Relaxed surfaces of LaAl2N3 (Cmc21)

Miller indices refer to the conventional cell with roughly a = 10.2 Å, b = 5.9 Å, c = 5.3 Å. A slab's termination, or an adsorbate's site, needn't be the most stable one. Unless it was free, the lattice is the bulk crystal's, which may come from another functional.

A (100) slab (12 Al, 6 La and 18 N atoms), relaxed in r2SCAN with the first 12 atoms held:
36
Lattice="5.3171 0 0 0 5.8008 0 0 0 29.1279" pbc="T T F"
La 2.64 1.201 12.923
N 5.257 1.382 12.923
N 2.598 4.418 12.923
La 5.298 4.6 12.923
Al 0.103 1.941 14.746
Al 2.762 3.859 14.746
N 1.957 2.175 15.036
N 4.615 3.625 15.036
N 4.615 0.725 15.914
N 1.957 5.076 15.914
Al 2.762 0.959 16.204
Al 0.103 4.842 16.204
La 5.216 1.676 7.734
La 2.558 4.125 7.734
N 2.612 1.761 7.845
N 5.271 4.04 7.845
Al 2.762 1.013 9.602
Al 0.103 4.788 9.602
N 4.654 0.737 9.848
N 1.996 5.064 9.848
N 1.97 2.165 10.84
N 4.629 3.635 10.84
Al 0.112 1.941 11.089
Al 2.771 3.86 11.089
La 5.306 1.686 18.006
La 2.648 4.114 18.006
N 2.617 1.453 18.058
N 5.276 4.347 18.058
Al 2.788 0.919 19.957
Al 0.129 4.881 19.957
N 4.654 0.763 20.17
N 1.996 5.038 20.17
N 1.931 2.149 21.043
N 4.59 3.652 21.043
Al 0.15 2.091 21.097
Al 2.808 3.71 21.097

A (110) slab (12 Al, 6 La and 18 N atoms), relaxed in r2SCAN:
36
Lattice="5.3171 0 0 0 5.8701 0 0 0 29.195" pbc="T T F"
La 0.012 1.183 7.766
N 4.682 4.835 7.913
Al 2.907 5.031 8.148
N 2.336 0.874 8.265
N 1.989 3.834 9.15
Al 0.123 4.046 9.441
Al 2.746 2.182 9.562
N 4.652 2.312 9.782
N 5.294 5.209 10.97
Al 0.103 1.255 11.179
N 1.965 1.662 11.216
La 2.598 5.182 11.192
N 4.602 1.655 12.838
Al 2.756 2.024 12.855
La 5.293 3.968 13.172
N 2.604 3.84 13.401
N 1.935 0.883 14.124
Al 0.09 1.088 14.458
Al 2.749 5.195 14.737
N 4.594 5.4 15.071
N 5.262 2.444 15.795
La 2.635 2.315 16.023
Al 0.097 4.259 16.34
N 1.944 4.628 16.357
La 5.257 1.102 18.003
N 4.623 4.621 17.98
Al 2.762 5.028 18.016
N 2.635 1.074 18.225
N 1.993 3.972 19.413
Al 0.088 4.101 19.633
Al 2.782 2.237 19.754
N 4.647 2.449 20.045
N 4.994 5.409 20.93
Al 0.249 1.253 21.047
N 2.024 1.448 21.282
La 2.671 5.101 21.429

A (010) slab (16 Al, 8 La and 24 N atoms), relaxed in r2SCAN:
48
Lattice="5.3171 0 0 0 10.2069 0 0 0 25.7915" pbc="T T F"
N 1.959 2.089 7.814
N 1.959 8.118 7.814
La 0.128 5.103 8.209
La 2.8 0 8.473
Al 0.345 1.759 8.465
Al 0.345 8.448 8.465
N 5.285 0 8.787
N 2.418 5.103 8.785
Al 2.725 3.275 9.006
Al 2.725 6.932 9.006
N 4.593 3.029 9.178
N 4.593 7.178 9.178
N 1.883 2.915 10.691
N 1.883 7.292 10.691
Al 0.057 3.304 10.938
Al 0.057 6.903 10.938
La 5.31 0 11.364
N 5.235 5.103 11.418
N 2.593 0 11.554
La 2.567 5.103 11.603
Al 2.718 1.842 11.942
Al 2.718 8.365 11.942
N 4.551 2.19 12.164
N 4.551 8.017 12.164
N 1.893 2.19 13.627
N 1.893 8.017 13.627
Al 0.059 1.842 13.849
Al 0.059 8.365 13.849
N 5.252 0 14.238
La 5.226 5.103 14.189
La 2.652 0 14.428
N 2.577 5.103 14.373
Al 2.716 3.304 14.853
Al 2.716 6.903 14.853
N 4.541 2.915 15.101
N 4.541 7.292 15.101
N 1.934 3.029 16.614
N 1.934 7.178 16.614
Al 0.066 3.275 16.786
Al 0.066 6.932 16.786
N 2.626 0 17.004
N 5.077 5.103 17.007
La 0.141 0 17.319
Al 3.004 1.759 17.327
Al 3.004 8.448 17.327
La 2.787 5.103 17.582
N 4.618 2.089 17.978
N 4.618 8.118 17.978

A (310) slab (16 Al, 8 La and 24 N atoms), relaxed in r2SCAN:
48
Lattice="5.3171 0 0 0 10.0874 0 0 0 25.8875" pbc="T T F"
La 2.749 3.628 7.675
N 4.932 3.76 7.922
N 4.713 9.967 8.002
Al 2.978 10.061 8.318
Al 2.863 6.953 8.577
N 4.634 6.887 8.704
N 2.02 8.552 8.682
Al 0.134 8.54 8.918
Al 0.045 5.212 9.039
N 1.982 5.431 9.116
N 2.591 1.586 9.179
La 0.038 1.742 9.185
N 4.612 4.761 10.75
Al 2.755 5.061 10.845
N 5.312 8.912 10.827
Al 2.734 1.955 11.128
La 2.631 8.785 11.16
N 1.903 3.552 11.525
N 4.544 1.86 11.605
Al 0.065 3.51 11.895
Al 0.063 0.23 12.045
La 5.276 6.679 12.012
N 2.566 6.502 12.122
N 1.88 0.68 12.24
N 4.538 9.808 13.648
Al 2.721 0.171 13.843
N 5.225 3.986 13.766
La 2.617 3.81 13.875
Al 2.724 6.978 13.993
N 1.886 8.629 14.282
N 4.562 6.936 14.362
La 5.29 1.703 14.728
Al 0.075 8.533 14.759
Al 0.097 5.427 15.042
N 2.653 1.576 15.06
N 1.954 5.727 15.137
La 2.696 8.746 16.702
N 5.249 8.902 16.708
N 4.64 5.057 16.772
Al 2.704 5.276 16.849
Al 2.793 1.948 16.969
N 4.679 1.936 17.205
N 1.975 3.601 17.184
Al 0.204 3.535 17.311
Al 0.32 0.427 17.569
N 2.054 0.521 17.885
N 2.273 6.728 17.965
La 0.091 6.86 18.212

A (100) slab (16 Al, 8 La and 24 N atoms), relaxed in r2SCAN with the first 16 atoms held:
48
Lattice="5.3171 0 0 0 5.8008 0 0 0 34.2313" pbc="T T F"
Al 0.103 1.941 14.746
Al 2.762 3.859 14.746
N 1.957 2.175 15.036
N 4.615 3.625 15.036
N 4.615 0.725 15.914
N 1.957 5.076 15.914
Al 2.762 0.959 16.204
Al 0.103 4.842 16.204
N 2.598 1.518 18.027
La 5.298 1.7 18.027
La 2.64 4.101 18.027
N 5.257 4.283 18.027
Al 2.762 0.959 19.849
Al 0.103 4.842 19.849
N 4.615 0.725 20.139
N 1.957 5.076 20.139
La 5.239 1.676 7.719
La 2.581 4.125 7.719
N 2.635 1.761 7.839
N 5.294 4.04 7.839
Al 2.793 1.008 9.598
Al 0.134 4.792 9.598
N 4.69 0.745 9.834
N 2.031 5.055 9.834
N 2.008 2.153 10.847
N 4.667 3.647 10.847
Al 0.144 1.948 11.081
Al 2.803 3.853 11.081
La 2.674 1.195 12.938
N 5.264 1.39 12.909
N 2.606 4.411 12.909
La 0.016 4.606 12.938
N 1.946 2.182 20.991
N 4.604 3.619 20.991
Al 0.101 1.945 21.314
Al 2.759 3.856 21.314
La 2.646 1.215 23.094
La 5.304 4.586 23.094
N 5.279 1.453 23.161
N 2.62 4.348 23.161
Al 0.137 1.984 25.057
Al 2.795 3.817 25.057
N 2.006 2.132 25.265
N 4.665 3.669 25.265
N 4.602 0.754 26.144
N 1.943 5.046 26.144
Al 2.82 0.805 26.192
Al 0.161 4.996 26.192

A (110) slab (16 Al, 8 La and 24 N atoms), relaxed in r2SCAN with the first 16 atoms held:
48
Lattice="5.3171 0 0 0 5.8701 0 0 0 34.2383" pbc="T T F"
N 1.957 0.947 14.184
Al 0.103 1.083 14.531
Al 2.762 5.2 14.664
N 4.615 5.336 15.011
N 5.257 2.392 15.917
La 2.64 2.302 16.075
Al 0.103 4.252 16.332
N 1.957 4.62 16.272
Al 2.762 5.035 17.906
N 4.615 4.667 17.967
La 5.298 1.115 18.163
N 2.598 1.025 18.321
N 1.957 3.951 19.227
Al 0.103 4.087 19.574
Al 2.762 2.334 19.707
N 4.615 2.47 20.054
La 0.021 1.143 7.813
N 4.682 4.787 7.893
Al 2.908 4.981 8.121
N 2.352 0.823 8.301
N 1.979 3.788 9.118
Al 0.124 4.02 9.431
Al 2.749 2.158 9.575
N 4.648 2.302 9.814
N 5.304 5.211 10.939
La 2.619 5.175 11.131
Al 0.111 1.244 11.21
N 1.97 1.646 11.231
N 4.618 1.644 12.879
Al 2.77 2.032 12.865
La 5.314 3.962 13.13
N 2.612 3.877 13.312
N 5.27 5.41 20.926
La 2.656 5.325 21.108
Al 0.111 1.385 21.373
N 1.959 1.773 21.359
N 4.629 1.771 23.007
Al 2.769 2.173 23.028
La 5.278 4.112 23.108
N 2.646 4.076 23.299
N 1.989 1.115 24.425
Al 0.09 1.259 24.664
Al 2.783 5.267 24.807
N 4.638 5.499 25.121
N 5.01 2.594 25.937
Al 0.25 4.306 26.117
N 2.024 4.5 26.345
La 2.68 2.274 26.425

A (010) slab (24 Al, 12 La and 36 N atoms), relaxed in r2SCAN with the first 24 atoms held:
72
Lattice="5.3171 0 0 0 10.2069 0 0 0 31.5923" pbc="T T F"
N 1.957 2.112 13.621
N 1.957 8.094 13.621
Al 0.103 1.822 13.855
Al 0.103 8.384 13.855
La 5.298 5.103 14.096
N 2.598 5.103 14.278
N 5.257 0 14.414
La 2.64 0 14.596
Al 2.762 3.281 14.837
Al 2.762 6.926 14.837
N 4.615 2.991 15.071
N 4.615 7.216 15.071
N 1.957 2.991 16.521
N 1.957 7.216 16.521
Al 0.103 3.281 16.755
Al 0.103 6.926 16.755
La 5.298 0 16.997
N 2.598 0 17.178
N 5.257 5.103 17.314
La 2.64 5.103 17.496
Al 2.762 1.822 17.738
Al 2.762 8.384 17.738
N 4.615 2.112 17.971
N 4.615 8.094 17.971
N 2.009 2.093 7.823
N 2.009 8.114 7.823
La 0.189 5.103 8.202
Al 0.388 1.761 8.447
Al 0.388 8.446 8.447
La 2.842 0 8.523
N 0.015 0 8.776
N 2.466 5.103 8.781
Al 2.777 3.275 9.015
Al 2.777 6.932 9.015
N 4.648 3.03 9.187
N 4.648 7.177 9.187
N 1.948 2.921 10.708
N 1.948 7.286 10.708
Al 0.122 3.297 10.944
Al 0.122 6.909 10.944
La 0.066 0 11.318
N 2.669 0 11.413
N 5.288 5.103 11.434
La 2.642 5.103 11.594
Al 2.782 1.808 11.936
Al 2.782 8.399 11.936
N 4.62 2.161 12.167
N 4.62 8.046 12.167
N 1.962 2.161 19.425
N 1.962 8.046 19.425
Al 0.124 1.808 19.657
Al 0.124 8.399 19.657
La 5.301 5.103 19.998
N 0.01 0 20.18
N 2.63 5.103 20.158
La 2.724 0 20.274
Al 2.781 3.297 20.648
Al 2.781 6.909 20.648
N 4.606 2.921 20.885
N 4.606 7.286 20.885
N 1.99 3.03 22.405
N 1.99 7.177 22.405
Al 0.118 3.275 22.578
Al 0.118 6.932 22.578
N 2.674 0 22.816
N 5.124 5.103 22.811
La 0.183 0 23.069
Al 3.046 1.761 23.146
Al 3.046 8.446 23.146
La 2.847 5.103 23.39
N 4.668 2.093 23.769
N 4.668 8.114 23.769
